Relaxed surfaces of Ag39Te4 (P-42m)

Miller indices refer to the conventional cell with roughly a = 5.8 Å, c = 23.8 Å. A slab's termination, or an adsorbate's site, needn't be the most stable one. Unless it was free, the lattice is the bulk crystal's, which may come from another functional.

A (001) slab (156 Ag and 16 Te atoms), relaxed in r2SCAN+rVV10:
172
Lattice="5.8596 0 0 0 11.7193 0 0 0 61.8855" pbc="T T F"
Te 1.466 5.909 8.249
Ag 2.974 8.05 8.45
Ag 5.816 8.049 8.45
Te 4.394 10.33 8.684
Te 1.465 1.461 9.235
Ag 1.465 10.351 9.162
Te 4.395 4.312 9.481
Ag 0.061 6.052 10.968
Ag 2.868 6.05 10.968
Ag 2.974 0.017 11.185
Ag 5.815 0.017 11.185
Ag 0.027 2.873 11.235
Ag 2.903 2.873 11.235
Ag 2.937 8.88 11.176
Ag 5.851 8.881 11.176
Ag 4.395 4.489 13.032
Ag 1.464 4.507 13.083
Ag 1.464 7.376 13.083
Ag 4.394 7.356 13.087
Ag 1.465 1.481 13.208
Ag 4.395 1.476 13.219
Ag 1.464 10.291 13.181
Ag 4.395 10.308 13.19
Ag 2.932 3.025 15.081
Ag 5.857 3.025 15.082
Ag 2.935 5.917 15.091
Ag 5.854 5.917 15.093
Ag 2.934 8.812 15.132
Ag 5.855 8.811 15.133
Ag 0.007 0.032 15.173
Ag 2.923 0.032 15.171
Ag 1.466 1.55 17.084
Ag 4.394 1.541 17.084
Ag 1.465 4.453 17.096
Ag 4.394 4.452 17.087
Ag 1.466 7.357 17.093
Ag 4.394 7.36 17.115
Ag 1.466 10.285 17.122
Ag 4.394 10.291 17.114
Ag 0.002 0.062 19.069
Ag 2.928 0.062 19.071
Ag 2.932 2.987 19.085
Ag 5.857 2.987 19.081
Ag 0 5.907 19.088
Ag 2.93 5.908 19.091
Ag 0.001 8.832 19.088
Ag 2.928 8.832 19.092
Ag 1.462 1.518 21.058
Ag 4.397 1.516 21.066
Ag 1.462 4.445 21.075
Ag 4.397 4.449 21.069
Ag 1.462 7.373 21.07
Ag 4.398 7.372 21.082
Ag 1.462 10.315 21.066
Ag 4.397 10.312 21.052
Ag 2.93 0.057 23.04
Ag 2.931 2.98 23.034
Ag 5.859 2.98 23.046
Ag 0.001 8.848 23.044
Ag 2.929 8.848 23.032
Ag 5.859 0.057 23.053
Ag 0.001 5.91 23.064
Ag 2.929 5.91 23.05
Ag 1.476 1.531 25.023
Ag 4.377 1.538 25.038
Ag 1.482 4.426 25.039
Ag 4.383 4.433 25.028
Ag 1.477 7.391 25.022
Ag 4.378 7.395 25.029
Ag 1.482 10.297 25.031
Ag 4.383 10.303 25.02
Ag 0.002 0.056 26.964
Ag 2.927 0.058 27.008
Ag 0.002 2.982 27.013
Ag 2.932 5.914 27.003
Ag 5.858 5.915 26.959
Ag 0.001 8.846 26.998
Ag 2.928 2.983 27.13
Ag 2.93 8.847 27.114
Te 4.466 1.444 29.044
Te 1.392 4.531 29.042
Te 4.465 7.32 29.038
Te 1.396 10.375 29.041
Ag 2.919 0.058 30.946
Ag 0.001 2.986 30.938
Ag 2.929 2.987 30.934
Ag 2.94 5.918 30.94
Ag 5.859 8.846 30.947
Ag 2.931 8.847 30.951
Te 1.395 1.461 32.848
Te 4.463 4.515 32.844
Te 1.394 7.304 32.841
Te 4.467 10.391 32.843
Ag 2.93 2.987 34.772
Ag 2.932 8.842 34.756
Ag 0.002 0.056 34.927
Ag 2.928 0.054 34.882
Ag 5.859 2.987 34.887
Ag 2.932 5.918 34.877
Ag 5.857 5.916 34.922
Ag 5.858 8.842 34.873
Ag 1.482 7.397 36.847
Ag 4.377 10.285 36.847
Ag 1.482 1.536 36.856
Ag 4.383 1.531 36.863
Ag 1.477 4.444 36.865
Ag 4.378 4.438 36.854
Ag 4.384 7.391 36.862
Ag 1.476 10.292 36.858
Ag 2.931 0.05 38.835
Ag 5.859 0.05 38.821
Ag 5.859 2.988 38.841
Ag 0.001 5.916 38.832
Ag 2.929 5.916 38.846
Ag 0.001 8.84 38.839
Ag 2.93 2.988 38.854
Ag 2.929 8.839 38.851
Ag 1.462 1.513 40.803
Ag 4.397 1.513 40.816
Ag 1.463 4.453 40.833
Ag 4.398 4.456 40.819
Ag 1.462 7.376 40.819
Ag 4.397 7.378 40.828
Ag 1.462 10.309 40.817
Ag 4.398 10.304 40.811
Ag 0 0.048 42.798
Ag 2.93 0.048 42.795
Ag 2.931 2.972 42.793
Ag 5.858 2.972 42.797
Ag 2.932 5.921 42.814
Ag 5.858 5.921 42.817
Ag 0.003 8.847 42.804
Ag 2.927 8.847 42.801
Ag 1.466 1.5 44.771
Ag 4.394 1.498 44.792
Ag 1.466 4.432 44.771
Ag 4.394 4.426 44.764
Ag 1.466 7.401 44.801
Ag 4.394 7.41 44.802
Ag 1.466 10.312 44.799
Ag 4.394 10.313 44.789
Ag 2.937 5.892 46.714
Ag 5.853 5.892 46.713
Ag 0.006 0.058 46.792
Ag 2.925 0.058 46.794
Ag 0.004 2.952 46.752
Ag 2.926 2.952 46.753
Ag 0.003 8.885 46.804
Ag 2.927 8.885 46.804
Ag 1.465 4.448 48.695
Ag 4.395 4.431 48.704
Ag 1.465 7.335 48.667
Ag 4.395 7.34 48.678
Ag 1.465 1.497 48.799
Ag 4.395 1.516 48.802
Ag 4.395 10.366 48.802
Ag 1.465 10.348 48.854
Ag 0.009 3.021 50.71
Ag 2.923 3.021 50.709
Ag 0.044 5.877 50.701
Ag 2.886 5.877 50.701
Ag 2.957 8.732 50.65
Ag 5.832 8.732 50.651
Ag 2.992 0.191 50.918
Ag 5.799 0.192 50.918
Te 1.465 10.171 52.405
Ag 4.395 4.491 52.724
Te 4.395 7.32 52.65
Te 1.465 4.47 53.202
Ag 0.044 2.189 53.435
Ag 2.886 2.19 53.435
Te 4.393 0.049 53.636

A (103) slab (117 Ag and 12 Te atoms), relaxed in r2SCAN+rVV10 with the first 43 atoms held:
129
Lattice="5.8596 0 0 0 29.5421 0 0 0 26.3486" pbc="T T F"
Ag 2.93 7.388 11.909
Te 1.398 0.207 11.977
Ag 2.93 2.567 11.985
Te 1.398 4.928 11.994
Ag 0 7.477 11.975
Ag 1.475 9.936 11.986
Ag 4.38 9.926 11.984
Ag 0 12.401 11.975
Ag 2.93 12.408 11.981
Ag 1.463 14.866 11.98
Ag 4.396 14.872 11.983
Ag 0 17.338 11.985
Ag 2.93 17.338 11.985
Ag 1.463 19.811 11.991
Ag 4.396 19.805 11.988
Ag 0 22.276 11.996
Ag 2.93 22.269 11.99
Ag 1.475 24.741 11.985
Ag 4.38 24.751 11.987
Ag 0 27.2 11.996
Ag 2.93 27.289 12.061
Te 4.462 3.264 14.241
Ag 0 0.824 14.34
Ag 2.93 0.824 14.34
Ag 2.93 5.733 14.329
Ag 1.48 8.201 14.315
Ag 4.385 8.205 14.324
Ag 0 10.665 14.335
Ag 2.93 10.672 14.34
Ag 1.464 13.13 14.336
Ag 4.396 13.125 14.332
Ag 0 15.595 14.34
Ag 2.93 15.595 14.34
Ag 1.464 18.06 14.344
Ag 4.396 18.065 14.348
Ag 0 20.525 14.345
Ag 2.93 20.518 14.34
Ag 0 25.426 14.328
Ag 0 5.764 14.352
Ag 1.48 22.99 14.365
Ag 4.385 22.985 14.356
Ag 2.93 25.457 14.351
Te 4.462 27.926 14.439
Te 1.555 3.272 6.355
Te 1.463 8.811 7.123
Ag 2.977 11.087 7.289
Ag 5.811 11.086 7.292
Ag 1.465 13.493 7.304
Ag 4.395 13.481 7.318
Ag 0 15.92 7.303
Ag 2.934 15.92 7.303
Ag 1.47 18.363 7.303
Ag 4.398 18.361 7.305
Ag 0.011 20.815 7.312
Ag 2.936 20.819 7.314
Ag 1.478 23.282 7.324
Ag 4.414 23.281 7.317
Ag 2.964 25.749 7.336
Ag 0.029 25.761 7.345
Ag 0.137 1.165 7.435
Ag 1.544 28.246 7.413
Ag 4.428 28.234 7.415
Ag 3.009 1.308 7.692
Ag 0.04 4.323 8.392
Ag 2.92 4.131 8.654
Te 4.403 6.544 9.406
Ag 1.482 6.598 9.43
Ag 2.949 9.169 9.566
Ag 5.85 9.167 9.578
Ag 1.466 16.618 9.647
Ag 4.396 16.599 9.65
Ag 1.467 11.662 9.668
Ag 4.395 11.669 9.663
Ag 0.007 14.14 9.65
Ag 2.924 14.142 9.651
Ag 2.936 19.078 9.651
Ag 5.858 19.077 9.65
Ag 1.468 21.545 9.655
Ag 4.402 21.557 9.652
Ag 0.013 24.025 9.66
Ag 2.935 24.016 9.652
Ag 1.496 26.519 9.691
Ag 4.403 26.499 9.693
Ag 5.845 29.027 9.677
Ag 3.021 29.031 9.777
Te 4.668 2.217 9.873
Ag 2.947 3.847 16.569
Ag 0.07 3.875 16.611
Te 1.479 1.127 16.718
Ag 1.482 6.437 16.651
Ag 4.4 6.427 16.658
Ag 0.006 8.916 16.658
Ag 2.938 8.921 16.664
Ag 1.467 11.386 16.676
Ag 4.4 11.395 16.673
Ag 0.007 13.862 16.675
Ag 2.929 13.86 16.674
Ag 1.468 16.337 16.677
Ag 4.397 16.319 16.679
Ag 2.94 18.793 16.675
Ag 5.857 18.795 16.676
Ag 1.472 21.26 16.666
Ag 4.398 21.271 16.659
Ag 0.032 23.771 16.756
Ag 2.916 23.775 16.769
Te 1.496 26.443 16.924
Ag 4.421 26.286 16.982
Ag 0.006 28.568 18.097
Ag 2.989 28.591 18.08
Ag 3.016 2.266 18.906
Ag 5.846 2.283 18.939
Ag 1.51 4.736 18.891
Ag 4.424 4.75 18.929
Ag 0.027 7.214 18.994
Ag 2.945 7.22 18.997
Ag 1.476 9.678 19.007
Ag 4.408 9.676 18.995
Ag 0.005 12.136 19.016
Ag 2.939 12.134 19.015
Ag 1.471 14.586 19.021
Ag 4.4 14.584 19.023
Ag 0.007 17.024 19.024
Ag 2.932 17.023 19.025
Ag 4.4 19.449 19.022
Ag 1.472 19.46 19.009
Ag 0.058 21.854 19.033
Ag 2.891 21.858 19.034
Te 4.413 24.133 19.213
Te 4.432 0.203 20.137

A (102) slab (78 Ag and 8 Te atoms), relaxed in r2SCAN+rVV10 with the first 31 atoms held:
86
Lattice="5.8596 0 0 0 26.4775 0 0 0 24.9287" pbc="T T F"
Ag 1.464 21.123 10.729
Ag 4.396 21.129 10.733
Te 1.398 7.783 10.752
Ag 2.93 5.458 11.164
Ag 0 18.697 11.164
Ag 2.93 18.697 11.164
Te 1.398 3.134 11.576
Ag 1.464 16.27 11.599
Ag 4.396 16.265 11.595
Ag 0 0.629 12.048
Ag 0 13.844 12.036
Ag 2.93 13.852 12.04
Ag 2.93 0.728 12.096
Ag 1.48 11.416 12.454
Ag 4.385 11.422 12.463
Ag 1.475 24.684 12.474
Ag 4.38 24.694 12.474
Ag 0 9.025 12.924
Ag 2.93 8.991 12.908
Ag 0 22.261 12.923
Ag 2.93 22.253 12.919
Te 4.462 6.545 13.26
Ag 1.463 19.834 13.357
Ag 4.396 19.827 13.355
Ag 0 4.161 13.791
Ag 2.93 4.161 13.791
Ag 0 17.4 13.791
Ag 2.93 17.4 13.791
Ag 1.463 14.966 14.226
Ag 4.396 14.973 14.228
Te 4.462 1.777 14.323
Ag 4.387 14.092 7.338
Ag 1.454 14.071 7.365
Ag 2.869 11.715 7.647
Te 4.373 9.441 7.746
Ag 0.037 11.709 7.652
Ag 2.897 24.809 7.835
Ag 5.833 24.792 7.824
Ag 1.449 22.382 8.146
Ag 4.377 22.384 8.133
Te 4.019 4.36 8.564
Ag 2.921 19.975 8.556
Ag 5.853 19.974 8.556
Ag 4.389 17.583 8.936
Ag 1.46 17.569 8.951
Ag 2.878 1.943 9.393
Ag 2.929 15.216 9.421
Ag 5.849 15.215 9.421
Ag 5.631 2.162 9.476
Ag 1.457 12.74 9.896
Ag 4.383 12.746 9.893
Ag 1.421 26.082 9.876
Ag 4.368 26.059 9.866
Ag 4.342 7.751 10.121
Ag 2.911 10.274 10.192
Ag 5.833 10.285 10.199
Ag 2.921 23.559 10.329
Ag 5.848 23.567 10.336
Ag 5.83 5.308 10.351
Ag 0.001 12.499 14.613
Ag 2.93 12.508 14.623
Ag 0.056 25.84 14.757
Ag 2.909 25.867 14.761
Ag 4.397 23.392 15.045
Ag 1.471 9.991 15.148
Ag 4.383 9.951 15.148
Ag 1.474 23.377 15.056
Ag 1.54 2.098 15.218
Ag 2.81 7.388 15.341
Ag 0.074 7.514 15.506
Ag 0.008 20.899 15.523
Ag 2.926 20.897 15.522
Ag 1.467 18.528 16.015
Ag 4.395 18.543 16.002
Te 1.431 5.023 16.154
Ag 2.932 16.134 16.397
Ag 5.857 16.137 16.398
Ag 1.462 13.722 16.808
Ag 4.397 13.723 16.794
Ag 2.93 11.321 17.144
Ag 5.855 11.311 17.136
Te 1.473 0.166 17.299
Ag 2.991 24.389 17.302
Ag 5.811 24.388 17.297
Ag 1.469 22.011 17.607
Ag 4.399 22.027 17.577

A (110) slab (117 Ag and 12 Te atoms), relaxed in r2SCAN+rVV10 with the first 43 atoms held:
129
Lattice="8.2868 0 0 0 23.7427 0 0 0 24.8532" pbc="T T F"
Ag 0 0 11.343
Ag 4.143 0 11.343
Ag 2.073 1.983 11.343
Ag 6.214 1.983 11.343
Ag 0 3.957 11.343
Ag 4.143 3.975 11.343
Ag 2.057 5.949 11.343
Ag 6.229 5.949 11.343
Ag 4.143 7.894 11.343
Ag 0 8.042 11.343
Ag 0 11.871 11.343
Te 2.166 13.774 11.343
Te 6.12 13.774 11.343
Ag 0 15.701 11.343
Ag 4.143 15.849 11.343
Ag 2.051 17.785 11.343
Ag 6.236 17.785 11.343
Ag 0 19.786 11.343
Ag 4.143 19.768 11.343
Ag 2.074 21.753 11.343
Ag 6.213 21.753 11.343
Te 4.143 9.969 13.32
Ag 2.072 0 13.415
Ag 6.215 0 13.415
Ag 0 1.99 13.418
Ag 4.143 1.99 13.413
Ag 2.072 3.965 13.415
Ag 6.215 3.965 13.415
Ag 0 5.958 13.394
Ag 4.143 5.958 13.436
Ag 2.072 7.932 13.415
Ag 6.215 7.932 13.415
Ag 2.072 11.871 13.415
Ag 6.215 11.871 13.415
Ag 2.072 15.811 13.415
Ag 6.215 15.811 13.415
Ag 0 17.794 13.401
Ag 4.143 17.794 13.429
Ag 2.072 19.777 13.415
Ag 6.215 19.777 13.415
Ag 0 21.759 13.416
Ag 4.143 21.759 13.414
Te 0 9.969 13.51
Te 2.074 14.128 6.545
Te 6.213 14.128 6.545
Ag 2.075 2.001 7.244
Ag 6.211 2.001 7.244
Ag 4.143 15.85 7.237
Ag 2.072 21.743 7.25
Ag 6.214 21.743 7.25
Ag 0 23.734 7.243
Ag 4.143 23.737 7.242
Ag 0 3.992 7.287
Ag 4.143 3.996 7.271
Ag 2.067 5.935 7.336
Ag 6.22 5.935 7.336
Ag 0 7.825 7.313
Ag 4.143 7.82 7.296
Ag 0 15.817 7.303
Ag 2.061 17.798 7.332
Ag 6.226 17.798 7.332
Ag 0 19.747 7.284
Ag 4.143 19.745 7.273
Ag 4.143 12.605 7.798
Ag 1.482 12.618 8.812
Ag 6.805 12.618 8.812
Te 4.143 10.058 8.91
Te 0 10.159 9.001
Ag 2.079 15.677 9.214
Ag 6.208 15.677 9.214
Ag 2.073 0.003 9.272
Ag 6.214 0.003 9.272
Ag 0 1.982 9.264
Ag 4.143 1.987 9.265
Ag 2.067 3.947 9.306
Ag 6.22 3.947 9.306
Ag 4.143 5.96 9.33
Ag 2.073 8.121 9.343
Ag 6.213 8.121 9.343
Ag 0 17.761 9.339
Ag 4.143 17.775 9.309
Ag 2.073 19.79 9.298
Ag 6.214 19.79 9.298
Ag 0 21.773 9.273
Ag 4.143 21.769 9.272
Ag 0 6 9.358
Ag 2.054 5.962 15.443
Ag 6.232 5.962 15.443
Ag 4.143 15.576 15.424
Ag 0 15.719 15.398
Ag 2.083 17.778 15.421
Ag 6.204 17.778 15.421
Ag 0 -0.002 15.487
Ag 4.143 -0.002 15.485
Ag 2.066 1.974 15.488
Ag 6.22 1.974 15.488
Ag 4.143 3.937 15.453
Ag 0 3.97 15.48
Ag 4.143 8.076 15.463
Ag 0 19.8 15.453
Ag 4.143 19.808 15.456
Ag 2.07 21.762 15.492
Ag 6.217 21.762 15.492
Ag 0 8.041 15.566
Ag 4.143 11.797 15.597
Te 1.954 13.625 15.786
Te 6.333 13.625 15.786
Ag 1.508 10.702 16.327
Ag 6.779 10.702 16.327
Ag 4.143 5.903 17.397
Ag 2.081 15.936 17.448
Ag 6.205 15.936 17.448
Ag 0 17.822 17.434
Ag 4.143 17.815 17.426
Ag 2.076 0.009 17.518
Ag 6.21 0.009 17.518
Ag 0 1.99 17.515
Ag 4.143 2.007 17.508
Ag 2.051 3.994 17.488
Ag 6.235 3.994 17.488
Ag 0 5.998 17.483
Ag 2.192 7.924 17.464
Ag 6.094 7.924 17.464
Ag 2.074 19.763 17.484
Ag 6.213 19.763 17.484
Ag 0 21.747 17.517
Ag 4.143 21.75 17.518
Te 4.143 9.976 17.746
Te 0 9.31 18.376

A (101) slab (78 Ag and 8 Te atoms), relaxed in r2SCAN+rVV10 with the first 29 atoms held:
86
Lattice="5.8596 0 0 0 24.4551 0 0 0 24.9179" pbc="T T F"
Ag 1.475 3.321 10.991
Ag 4.38 3.331 10.988
Ag 0 9.42 10.997
Ag 2.93 9.42 10.997
Ag 1.475 15.518 11.004
Ag 4.38 15.508 11.007
Ag 0 21.647 10.997
Ag 2.93 21.647 10.997
Ag 2.93 1.042 11.948
Ag 0 1.051 11.95
Ag 2.93 13.137 11.915
Ag 0 13.244 11.941
Ag 1.464 19.371 11.944
Ag 4.396 19.364 11.941
Te 4.462 7.206 12.029
Ag 0 4.856 12.889
Ag 2.93 4.893 12.898
Te 1.398 10.899 12.941
Ag 0 17.095 12.892
Ag 2.93 17.104 12.894
Ag 1.463 23.229 12.895
Ag 4.396 23.222 12.894
Ag 2.93 8.718 13.842
Ag 1.48 14.813 13.822
Ag 4.385 14.821 13.829
Ag 0 20.945 13.842
Ag 2.93 20.945 13.842
Ag 1.48 2.622 13.862
Ag 4.385 2.614 13.855
Te 1.474 14.013 6.625
Ag 4.402 0.152 7.346
Ag 2.945 18.579 7.316
Ag 5.85 18.576 7.319
Ag 1.468 0.17 7.363
Ag 3.005 6.717 7.733
Ag 5.812 6.721 7.743
Ag 1.47 16.316 8.123
Ag 4.41 4.299 8.24
Ag 1.493 11.668 8.161
Ag 4.397 16.28 8.161
Ag 0.013 22.331 8.158
Ag 2.923 22.333 8.161
Ag 1.497 4.253 8.282
Te 1.484 8.936 8.521
Ag 2.949 1.881 9.025
Ag 5.854 1.892 9.026
Ag 0.011 14.002 9.036
Ag 2.936 13.997 9.035
Ag 1.466 20.109 9.112
Ag 4.397 20.126 9.113
Te 4.413 11.749 9.876
Ag 0.004 17.793 10.078
Ag 2.928 17.801 10.074
Ag 1.465 23.974 10.072
Ag 4.398 23.966 10.07
Ag 0.088 5.679 10.226
Ag 2.903 5.739 10.247
Ag 2.967 12.463 14.651
Ag 5.768 12.492 14.653
Ag 2.939 0.338 14.773
Ag 5.842 0.347 14.769
Te 1.381 6.548 14.769
Ag 1.458 18.634 14.77
Ag 4.388 18.625 14.766
Ag 2.898 4.217 15.742
Ag 1.455 22.478 15.744
Ag 4.386 22.481 15.744
Ag 5.839 4.181 15.764
Ag 2.888 16.263 15.801
Ag 5.848 16.263 15.792
Te 4.131 9.218 16.503
Ag 1.379 13.886 16.627
Ag 4.321 13.94 16.595
Ag 1.454 1.9 16.651
Ag 4.369 1.961 16.738
Ag 2.924 20.255 16.675
Ag 5.837 20.256 16.677
Ag 5.595 6.784 16.97
Ag 2.844 6.683 17.142
Ag 5.72 11.447 17.14
Ag 2.681 11.482 17.183
Ag 1.441 17.979 17.495
Ag 4.373 17.958 17.473
Ag 2.917 24.091 17.506
Ag 5.844 24.1 17.5
Te 4.361 4.497 18.196

A (102) slab (78 Ag and 8 Te atoms), relaxed in r2SCAN+rVV10 with the first 36 atoms held:
86
Lattice="5.8596 0 0 0 26.4775 0 0 0 24.4973" pbc="T T F"
Ag 1.463 20.153 10.262
Ag 4.396 20.16 10.264
Te 4.462 6.965 10.359
Ag 0 4.485 10.694
Ag 2.93 4.519 10.711
Ag 0 17.726 10.695
Ag 2.93 17.735 10.699
Ag 1.475 15.303 11.144
Ag 4.38 15.293 11.144
Ag 1.48 2.094 11.164
Ag 4.385 2.088 11.156
Ag 2.93 12.782 11.522
Ag 0 12.881 11.571
Ag 0 26.143 11.582
Ag 2.93 26.135 11.578
Te 1.398 10.376 12.043
Ag 1.464 23.717 12.019
Ag 4.396 23.723 12.023
Ag 2.93 8.052 12.454
Ag 0 21.29 12.454
Ag 2.93 21.29 12.454
Te 1.398 5.727 12.866
Ag 1.464 18.864 12.889
Ag 4.396 18.858 12.886
Ag 0 3.222 13.338
Ag 0 16.438 13.327
Ag 2.93 16.446 13.33
Ag 2.93 3.321 13.387
Ag 1.48 14.009 13.745
Ag 1.475 0.8 13.765
Ag 4.38 0.81 13.764
Ag 4.385 14.015 13.753
Ag 0 11.618 14.215
Ag 2.93 11.584 14.198
Ag 2.93 24.846 14.21
Ag 0 24.854 14.214
Ag 0.004 23.797 7.337
Ag 2.933 23.798 7.337
Te 1.498 8.075 7.435
Ag 1.468 21.4 7.666
Ag 4.398 21.397 7.67
Ag 0.059 5.695 8.015
Ag 2.973 5.736 8.08
Ag 0.005 19.005 8.086
Ag 2.928 19.006 8.085
Ag 1.492 3.317 8.52
Ag 4.41 3.347 8.526
Ag 1.468 16.605 8.526
Ag 4.396 16.612 8.521
Ag 2.946 0.943 8.948
Ag 0.05 14.24 8.945
Ag 2.887 14.232 8.935
Ag 0.005 0.949 8.958
Te 4.412 11.888 9.135
Ag 4.401 25.048 9.38
Ag 1.468 25.059 9.377
Ag 0.03 9.475 9.487
Ag 2.929 9.479 9.569
Ag 0.004 22.586 9.869
Ag 2.929 22.587 9.869
Ag 1.467 7.068 10.222
Te 4.746 8.825 14.341
Ag 1.466 22.414 14.607
Ag 4.396 22.401 14.606
Ag 0.007 19.922 15.098
Ag 2.929 19.918 15.099
Ag 0.305 6.641 15.538
Ag 1.469 17.518 15.537
Ag 4.404 17.532 15.536
Te 4.403 4.279 15.696
Ag 3.159 6.961 15.733
Ag 0.01 15.101 15.942
Ag 2.955 15.115 15.947
Ag 0.04 1.913 15.958
Ag 2.897 1.915 15.967
Ag 4.418 12.643 16.345
Ag 3.055 9.906 16.399
Ag 1.524 12.686 16.368
Ag 1.468 26.012 16.37
Ag 4.396 25.994 16.376
Ag 0.205 10.207 16.613
Ag 0.006 23.598 16.798
Ag 2.928 23.598 16.798
Ag 1.468 21.194 17.135
Ag 4.397 21.195 17.13
Te 1.471 8.004 17.707

A (203) slab (156 Ag and 16 Te atoms), relaxed in r2SCAN+rVV10 with the first 65 atoms held:
172
Lattice="5.8596 0 0 0 50.6348 0 0 0 24.7459" pbc="T T F"
Ag 2.93 11.673 10.626
Ag 0 3.334 10.664
Ag 2.93 3.37 10.677
Ag 0 11.776 10.665
Ag 0 20.232 10.671
Ag 2.93 20.232 10.671
Ag 0 28.688 10.677
Ag 2.93 28.791 10.715
Ag 0 37.129 10.678
Ag 2.93 37.093 10.665
Ag 0 45.549 10.671
Ag 2.93 45.549 10.671
Te 4.462 34.698 11.268
Ag 1.48 1.005 11.379
Ag 4.385 0.998 11.372
Te 1.398 9.334 11.394
Ag 1.464 17.863 11.355
Ag 4.396 17.857 11.352
Ag 1.475 26.323 11.353
Ag 4.38 26.333 11.351
Ag 1.463 43.174 11.355
Ag 4.396 43.18 11.357
Ag 2.93 7.064 12.045
Ag 0 15.496 12.042
Ag 2.93 15.504 12.045
Ag 2.93 23.95 12.047
Ag 0 32.382 12.045
Ag 2.93 32.382 12.045
Ag 0 40.805 12.039
Ag 2.93 40.813 12.042
Ag 0 49.268 12.047
Ag 2.93 49.26 12.044
Ag 0 23.959 12.051
Te 1.398 4.795 12.695
Ag 1.48 13.124 12.71
Ag 4.385 13.131 12.717
Ag 1.463 21.59 12.734
Ag 4.396 21.584 12.732
Ag 1.475 38.441 12.736
Ag 4.38 38.431 12.738
Ag 1.464 46.9 12.734
Ag 4.396 46.906 12.737
Te 4.462 30.066 12.821
Ag 0 2.353 13.425
Ag 0 10.794 13.425
Ag 2.93 10.759 13.412
Ag 0 19.215 13.418
Ag 2.93 19.215 13.418
Ag 0 27.635 13.411
Ag 2.93 27.67 13.425
Ag 2.93 35.973 13.374
Ag 0 36.076 13.412
Ag 0 44.532 13.418
Ag 2.93 44.532 13.418
Ag 2.93 2.456 13.463
Te 4.462 8.363 14.016
Ag 4.38 -0.002 14.099
Ag 1.463 16.839 14.103
Ag 4.396 16.846 14.104
Ag 1.48 25.305 14.127
Ag 4.385 25.298 14.119
Te 1.398 33.634 14.142
Ag 1.464 42.164 14.103
Ag 4.396 42.158 14.1
Ag 1.475 50.623 14.1
Te 1.529 6.597 6.818
Te 4.415 31.371 6.76
Ag 1.467 40.684 7.315
Ag 4.396 40.654 7.333
Ag 1.469 15.134 7.396
Ag 4.405 15.154 7.381
Ag 1.465 23.545 7.376
Ag 4.4 23.536 7.363
Ag 1.476 48.905 7.381
Ag 4.408 48.903 7.396
Ag 0.054 12.803 7.93
Ag 2.901 12.81 7.921
Ag 2.98 38.341 7.854
Ag 5.812 38.344 7.859
Ag 0.006 21.193 7.961
Ag 2.928 21.194 7.961
Ag 0.005 46.545 7.969
Ag 2.939 46.546 7.971
Ag 0.174 4.538 8.096
Ag 0.061 29.595 8.061
Ag 2.892 29.609 8.067
Ag 3.028 4.779 8.305
Te 4.418 10.528 8.408
Te 1.465 36.165 8.388
Ag 1.517 2.101 8.579
Ag 4.416 2.138 8.608
Ag 5.775 8.058 8.556
Ag 1.466 18.852 8.6
Ag 4.398 18.866 8.59
Ag 4.392 27.286 8.632
Ag 1.468 44.205 8.572
Ag 4.398 44.195 8.584
Ag 1.483 27.28 8.697
Ag 2.716 7.721 9.129
Ag 5.856 16.549 9.301
Ag 2.941 16.557 9.296
Ag 2.943 24.963 9.285
Ag 5.852 24.973 9.292
Ag 0.008 41.907 9.313
Ag 2.924 41.909 9.314
Ag 0.017 50.405 9.262
Ag 2.944 50.39 9.263
Ag 4.421 32.079 9.461
Te 1.493 31.71 9.715
Ag 1.482 14.133 10.031
Ag 4.386 14.137 10.04
Ag 1.464 22.601 10.031
Ag 4.397 22.594 10.025
Ag 1.47 39.502 10.024
Ag 4.391 39.506 10.024
Ag 1.466 47.963 10.018
Ag 4.401 47.95 10.027
Te 4.728 6.056 10.256
Ag 1.472 8.318 14.199
Ag 4.337 33.591 14.361
Ag 0.007 14.472 14.741
Ag 2.938 14.477 14.748
Ag 5.857 39.79 14.745
Ag 0.007 22.917 14.755
Ag 2.928 22.91 14.757
Ag 2.927 39.805 14.753
Ag 2.935 48.231 14.754
Ag 5.854 48.241 14.752
Ag 2.904 5.928 15.041
Ag 0.007 5.967 15.098
Ag 5.558 31.166 15.378
Ag 1.477 37.364 15.441
Ag 4.371 37.404 15.424
Ag 1.493 12.099 15.473
Ag 4.409 12.071 15.485
Ag 1.468 20.5 15.496
Ag 4.398 20.513 15.488
Ag 1.465 45.827 15.489
Ag 4.395 45.809 15.499
Te 1.49 28.931 15.712
Ag 2.663 31.491 15.673
Te 4.411 3.591 15.768
Ag 0.053 1.282 16.173
Ag 2.883 1.292 16.181
Ag 2.991 9.774 16.238
Ag 0.003 18.196 16.185
Ag 2.937 18.195 16.182
Ag 2.982 26.611 16.205
Ag 5.828 26.614 16.188
Ag 0.002 43.499 16.184
Ag 2.926 43.497 16.183
Ag 0.055 9.846 16.331
Ag 2.929 35.184 16.424
Ag 5.835 35.222 16.397
Ag 1.473 15.842 16.825
Ag 4.407 15.84 16.808
Ag 1.471 24.276 16.833
Ag 4.402 24.288 16.821
Ag 1.46 41.133 16.814
Ag 4.395 41.132 16.833
Ag 1.468 49.602 16.809
Ag 4.395 49.599 16.825
Te 1.486 7.518 17.051
Te 4.445 32.931 17.316
Ag 0.021 13.476 17.399
Ag 2.942 13.487 17.405
Ag 0.002 21.932 17.405
Ag 2.938 21.933 17.406
Ag 5.853 38.741 17.372
Ag 2.929 38.755 17.387
Ag 0.001 47.254 17.399
Ag 2.93 47.251 17.401
